Relaxed structures from a DFT study of a Si dangling bond (backed by two O and one Si) near the interface of SiO2 on Si(110)

They can include metastable forms and reference structures, such as a clean host or a free molecule. Learned potentials proposed many of the starting structures, and made any amorphous part.

A reaction's end (H7O73Si152, charge -1), relaxed in HSE06:
232
Lattice="10.8886 0 0 0 11.5491 0 -0.1241 0.8352 31.0585" pbc="T T T"
Si 1.523 4.101 0.544
Si 1.505 0.313 0.645
Si 7.961 6.085 0.643
Si 7.927 2.164 0.653
Si 2.871 6.051 0.692
Si 1.441 7.9 0.694
Si 2.729 9.868 0.735
Si 2.905 2.203 0.785
Si 8.058 9.931 0.822
Si 6.621 0.217 0.852
Si 6.675 4.138 0.867
Si 6.686 8.034 0.874
Si 9.507 2.204 2.449
Si 0.032 4.12 2.442
Si 0.014 0.301 2.512
Si 9.521 6.042 2.454
Si -0.006 7.961 2.562
Si 9.543 9.912 2.627
Si 4.075 6.042 2.709
Si 4 9.885 2.715
Si 5.346 0.254 2.782
Si 4.056 2.213 2.801
Si 5.406 4.124 2.799
Si 5.385 7.994 2.79
Si 1.299 0.285 4.517
Si 8.191 2.2 4.46
Si 1.291 4.131 4.479
Si 8.195 6.045 4.461
Si 1.301 7.967 4.537
Si 6.825 0.275 4.585
Si 2.64 2.211 4.626
Si 6.843 4.125 4.608
Si 2.657 6.047 4.563
Si 6.836 7.973 4.606
Si 2.64 9.9 4.592
Si 8.187 9.903 4.562
Si 9.507 2.2 6.421
Si 10.857 4.13 6.428
Si 9.504 6.054 6.428
Si -0.027 0.279 6.46
Si 5.431 0.281 6.483
Si 4.064 2.208 6.496
Si 5.438 4.128 6.493
Si 4.065 6.048 6.46
Si 5.433 7.973 6.494
Si 10.861 7.972 6.474
Si 4.065 9.902 6.473
Si 9.514 9.901 6.494
Si 8.143 2.204 8.35
Si 1.355 0.277 8.375
Si 6.783 0.278 8.403
Si 2.71 2.206 8.408
Si 1.347 4.13 8.352
Si 6.785 4.129 8.408
Si 2.714 6.051 8.384
Si 8.141 6.056 8.356
Si 1.355 7.976 8.385
Si 6.779 7.977 8.419
Si 2.717 9.901 8.402
Si 8.141 9.901 8.402
Si -0.015 0.277 10.293
Si 5.428 0.277 10.322
Si 4.069 2.203 10.326
Si 9.517 2.204 10.263
Si -0.016 4.136 10.274
Si 5.428 4.13 10.324
Si 4.071 6.055 10.309
Si 9.511 6.061 10.271
Si -0.006 7.979 10.309
Si 5.432 7.979 10.348
Si 4.069 9.901 10.332
Si 9.518 9.9 10.311
Si 2.691 2.204 12.227
Si 8.157 2.202 12.183
Si 1.345 4.137 12.2
Si 6.806 4.133 12.225
Si 2.71 6.059 12.222
Si 8.164 6.062 12.203
Si 1.346 7.982 12.245
Si 8.169 9.9 12.238
Si 1.339 11.822 12.222
Si 6.805 11.821 12.226
Si 6.798 7.986 12.272
Si 2.705 9.908 12.253
Si 4.076 2.203 14.122
Si 9.536 2.199 14.079
Si -0.006 4.125 14.118
Si 5.429 4.123 14.13
Si 4.102 6.075 14.12
Si 9.52 6.051 14.117
Si -0.014 11.819 14.148
Si 5.434 11.842 14.138
Si -0.002 7.97 14.181
Si 5.428 8.012 14.201
Si 4.062 9.923 14.186
Si 9.515 9.886 14.173
Si 8.231 2.21 16.01
Si 1.398 4.122 16.005
Si 6.824 4.113 16.013
Si 2.723 6.037 16.003
Si 8.102 6.075 15.979
Si 6.812 11.857 16.039
Si 2.76 2.2 16.054
Si 1.359 7.971 16.117
Si 2.692 9.912 16.12
Si 8.098 9.902 16.061
Si 1.354 11.859 16.069
Si 6.715 7.985 16.179
Si 9.678 2.385 17.889
Si 0.025 4.404 17.867
Si 4.053 5.953 17.933
Si 10.743 8.011 17.925
Si 9.474 10.007 17.944
Si 4.145 2.186 17.971
Si 5.506 4.095 17.965
Si 9.209 6.244 18.006
Si 5.464 11.788 17.969
Si -0.021 11.882 17.989
Si 5.259 7.935 18.121
Si 3.983 9.979 18.118
H 8.167 7.308 18.431
O 8.6 2.6 19.132
H 3.259 2.211 19.172
O 6.435 4.082 19.333
O 0.954 4.414 19.271
O 8.793 5.294 19.331
O 3.149 5.87 19.299
O 8.601 10.165 19.346
O 6.413 11.67 19.312
O 0.88 11.679 19.363
O 3.114 10.305 19.499
O 5.962 7.663 19.602
Si 7.997 3.973 19.745
Si 1.903 5.354 20.174
Si 0.317 7.961 20.208
Si 7.448 10.848 20.23
Si 1.757 10.702 20.308
O 1.125 6.649 20.743
O 1.025 9.329 20.724
H 9.873 7.924 20.843
Si 6.072 8.192 21.105
O 6.71 9.673 21.067
O 8.2 3.864 21.332
O 8.039 11.9 21.308
O 2.458 4.532 21.449
O 1.951 11.475 21.711
O 4.608 8.291 21.81
O 6.906 7.186 22.089
O 3.028 2.122 22.375
O 4.908 3.957 22.369
Si 3.304 3.705 22.511
Si 8.665 4.507 22.716
O 9.096 6.077 22.711
Si 7.652 0.809 22.801
Si 2.041 0.975 22.926
O 6.514 1.944 22.851
Si 8.058 7.207 23.238
O 9.936 3.706 23.29
O 0.649 1.644 23.422
Si 6.026 3.375 23.397
Si 4.444 8.351 23.411
O 8.411 8.793 23.428
O 8.967 1.279 23.588
O 7.319 4.321 23.622
O 7.024 11.104 23.57
O 3.217 9.3 23.808
Si 10.171 2.264 23.981
O 2.89 4.075 24.047
O 4.087 6.877 24.001
O 5.828 8.884 24.072
Si 7.247 9.656 24.19
O 2.653 11.791 24.243
H 0.43 9.181 24.445
O 0.791 10.039 24.666
O 5.282 3.262 24.842
O 7.833 6.789 24.813
Si 2.384 10.286 24.774
Si 3.841 3.807 25.336
Si 3.571 6.703 25.527
O 10.108 2.501 25.595
O 1.969 6.959 25.627
O 7.634 9.879 25.745
O 10.266 7.135 25.937
O 9.062 4.858 26.146
O 3.96 5.239 26.092
Si 8.792 6.448 26.07
H 6.722 12.221 26.247
O 3.197 2.699 26.303
O 2.879 10.069 26.309
O 4.32 7.842 26.379
Si 0.788 7.027 26.723
Si 9.461 3.419 26.757
Si 6.806 10.853 26.755
O 5.34 10.245 26.943
Si 4.075 9.285 27.064
O 8.132 2.788 27.445
O 8.099 7.016 27.415
O 1.373 1.291 27.617
Si 2.638 2.279 27.742
O 0.886 5.749 27.679
O 1.007 8.287 27.696
O 10.481 3.582 28.008
O 7.5 10.847 28.214
O 9.874 12.004 28.381
O 2.17 3.619 28.526
O 9.694 9.406 28.535
O 3.754 1.497 28.618
Si 0.795 4.46 28.619
O 3.875 8.918 28.632
O 7.37 4.949 28.733
Si 7.454 3.354 28.801
Si 7.4 6.546 28.785
Si 0.547 12.1 28.783
O 5.934 2.842 28.886
O 5.893 7.134 28.872
Si 0.368 9.163 28.873
O 1.12 10.594 28.945
Si 8.934 10.786 28.899
Si 4.755 8 29.637
Si 4.802 2.058 29.709
O 8.303 2.922 30.122
O 8.276 6.985 30.089
O 0.675 1.303 30.211
O 0.562 4.87 30.166
O 0.495 8.495 30.334
O 3.748 7.013 30.435
O 8.819 10.873 30.5
O 5.518 0.895 30.57
H 3.541 10.706 30.648
O 3.994 3.027 30.718
O 5.518 8.986 30.658
H 5.587 5.026 30.798

A reaction's end (H7O73Si152, charge -1), relaxed in HSE06:
232
Lattice="10.8886 0 0 0 11.5491 0 -0.1241 0.8352 31.0585" pbc="T T T"
Si 1.518 4.091 0.539
Si 1.509 0.313 0.641
Si 7.96 6.081 0.646
Si 7.927 2.159 0.65
Si 2.861 6.043 0.695
Si 1.437 7.898 0.682
Si 2.728 9.865 0.733
Si 6.619 0.214 0.85
Si 2.908 2.201 0.786
Si 8.059 9.93 0.818
Si 6.675 4.133 0.866
Si 6.686 8.031 0.876
Si 0.027 4.112 2.44
Si 0.012 0.294 2.508
Si 9.503 2.196 2.451
Si 9.519 6.036 2.455
Si -0.009 7.955 2.554
Si 9.54 9.906 2.626
Si 4.069 6.036 2.71
Si 3.996 9.88 2.714
Si 5.344 0.248 2.781
Si 4.056 2.208 2.803
Si 5.403 4.119 2.798
Si 5.381 7.989 2.791
Si 1.294 0.277 4.516
Si 8.185 2.191 4.461
Si 1.286 4.123 4.478
Si 8.19 6.037 4.462
Si 1.296 7.96 4.53
Si 6.82 0.266 4.586
Si 2.635 2.203 4.624
Si 6.838 4.117 4.608
Si 2.652 6.039 4.564
Si 6.83 7.964 4.608
Si 2.635 9.892 4.593
Si 8.182 9.895 4.561
Si 9.501 2.19 6.424
Si 10.85 4.121 6.427
Si 9.498 6.045 6.428
Si 5.425 0.271 6.483
Si 10.855 0.269 6.459
Si 4.058 2.197 6.494
Si 5.432 4.117 6.493
Si 4.058 6.037 6.462
Si 5.426 7.963 6.497
Si 10.856 7.963 6.466
Si 4.057 9.892 6.476
Si 9.507 9.891 6.491
Si 1.345 0.265 8.378
Si 6.775 0.267 8.404
Si 2.701 2.194 8.404
Si 8.136 2.191 8.354
Si 1.338 4.117 8.353
Si 6.778 4.116 8.409
Si 2.705 6.039 8.385
Si 8.133 6.044 8.357
Si 1.347 7.963 8.376
Si 6.771 7.965 8.424
Si 2.708 9.889 8.405
Si 8.133 9.889 8.399
Si 4.056 2.19 10.322
Si 9.505 2.187 10.273
Si -0.027 4.119 10.276
Si 5.417 4.116 10.325
Si 4.06 6.041 10.312
Si 9.504 6.046 10.271
Si -0.012 7.963 10.298
Si 4.059 9.888 10.338
Si 9.511 9.883 10.304
Si -0.022 11.81 10.299
Si 5.416 11.813 10.322
Si 5.42 7.966 10.351
Si 2.679 2.187 12.224
Si 8.139 2.184 12.194
Si 1.333 4.124 12.203
Si 6.79 4.12 12.23
Si 2.699 6.046 12.224
Si 8.15 6.046 12.198
Si 1.335 7.968 12.234
Si 8.16 9.884 12.229
Si 1.332 11.802 12.232
Si 6.79 11.797 12.228
Si 6.786 7.972 12.275
Si 2.702 9.887 12.265
Si 4.085 2.171 14.101
Si 9.528 2.182 14.086
Si -0.03 4.119 14.12
Si 5.414 4.109 14.14
Si 4.076 6.061 14.136
Si 9.505 6.062 14.112
Si 5.425 11.804 14.145
Si -0.003 7.966 14.172
Si 5.419 7.982 14.211
Si 4.035 9.886 14.221
Si 9.502 9.868 14.158
Si -0.026 11.799 14.156
Si 1.462 4.089 15.941
Si 2.771 2.151 16.023
Si 8.23 2.19 16.021
Si 6.812 4.092 16.025
Si 2.68 6.07 16.014
Si 8.091 6.058 15.986
Si 6.812 11.838 16.042
Si 8.098 9.88 16.051
Si 1.34 11.831 16.082
Si 1.227 7.95 16.184
Si 6.704 7.978 16.198
Si 2.64 9.859 16.152
Si 0.18 4.193 17.845
Si 9.542 5.958 17.791
Si 9.672 2.299 17.92
Si 4.011 5.953 17.94
Si 9.457 9.918 17.941
Si 4.122 2.175 17.952
Si 5.465 4.093 17.96
Si -0.023 11.779 18.017
Si 5.454 11.794 17.961
Si 5.218 7.932 18.139
Si 10.752 7.943 18.147
Si 3.974 9.988 18.123
O 8.608 5.406 19.049
H 3.219 2.187 19.14
O 8.618 2.681 19.136
O 6.381 4.061 19.337
O 0.977 4.366 19.288
O 3.127 5.861 19.312
O 8.543 10.233 19.284
O 6.367 11.722 19.329
O 0.848 11.539 19.395
O 3.177 10.373 19.52
O 5.92 7.642 19.614
H 8.117 7.653 19.625
Si 7.964 4.068 19.665
H 8.687 7.832 20.078
Si 1.905 5.33 20.217
Si 7.415 10.877 20.215
Si 1.801 10.639 20.357
Si 0.19 7.935 20.64
O 1.252 9.214 20.813
O 1.133 6.565 20.865
O 6.679 9.694 21.037
Si 6.076 8.2 21.114
O 8.256 4.099 21.234
O 8.045 11.905 21.294
O 2.491 4.428 21.422
O 1.938 11.496 21.724
O 4.618 8.291 21.824
O 6.932 7.226 22.109
O 3.117 2.081 22.44
O 4.942 3.971 22.357
Si 3.349 3.676 22.52
Si 8.698 4.59 22.683
Si 7.679 0.824 22.789
O 6.586 1.999 22.818
O 9.15 6.146 22.761
Si 2.064 0.977 22.949
O 9.933 3.71 23.216
Si 8.094 7.274 23.251
O 0.685 1.694 23.417
Si 6.069 3.411 23.382
Si 4.45 8.36 23.423
O 8.411 8.866 23.447
O 9.018 1.259 23.559
O 7.352 4.371 23.576
O 7.008 11.151 23.57
O 3.218 9.304 23.811
Si 10.185 2.293 23.948
O 2.934 4.08 24.047
O 4.114 6.884 24.018
H 0.384 9.537 24.003
O 5.821 8.925 24.086
Si 7.232 9.707 24.207
O 2.607 11.759 24.271
O 5.333 3.283 24.831
O 7.833 6.846 24.819
O 0.801 9.857 24.804
Si 2.369 10.249 24.803
Si 3.886 3.812 25.334
Si 3.591 6.7 25.54
O 10.1 2.543 25.559
O 1.99 6.935 25.638
O 7.614 9.941 25.76
O 10.266 7.129 25.946
O 9.025 4.874 26.132
O 4 5.238 26.099
Si 8.787 6.471 26.071
H 6.657 0.707 26.29
O 3.244 2.695 26.296
O 2.877 10.067 26.335
O 4.329 7.845 26.395
Si 9.455 3.443 26.737
Si 0.795 7.049 26.711
Si 6.779 10.887 26.787
O 5.332 10.246 26.996
Si 4.069 9.279 27.089
O 8.141 2.792 27.44
O 8.094 7.029 27.422
O 1.382 1.305 27.605
Si 2.652 2.29 27.727
O 0.888 5.786 27.698
O 1.015 8.311 27.684
O 10.488 3.604 27.977
O 7.5 10.885 28.233
O 9.882 12.024 28.383
O 2.178 3.636 28.495
O 9.696 9.425 28.529
O 3.754 1.506 28.619
Si 0.801 4.476 28.602
O 7.381 4.949 28.738
O 3.858 8.9 28.653
Si 7.463 3.355 28.798
Si 7.403 6.547 28.789
Si 0.558 12.116 28.775
O 5.942 2.843 28.889
O 5.892 7.125 28.885
Si 0.371 9.177 28.86
O 1.125 10.609 28.943
Si 8.941 10.806 28.901
Si 4.752 7.985 29.649
Si 4.804 2.064 29.708
O 8.309 2.919 30.122
O 8.278 6.986 30.095
O 0.691 1.317 30.204
O 0.565 4.852 30.16
O 0.496 8.504 30.321
O 3.753 6.992 30.449
O 8.832 10.882 30.505
O 5.513 0.897 30.571
O 3.995 3.033 30.717
O 5.512 8.978 30.667
H 3.545 10.703 30.651
H 5.588 5.021 30.798
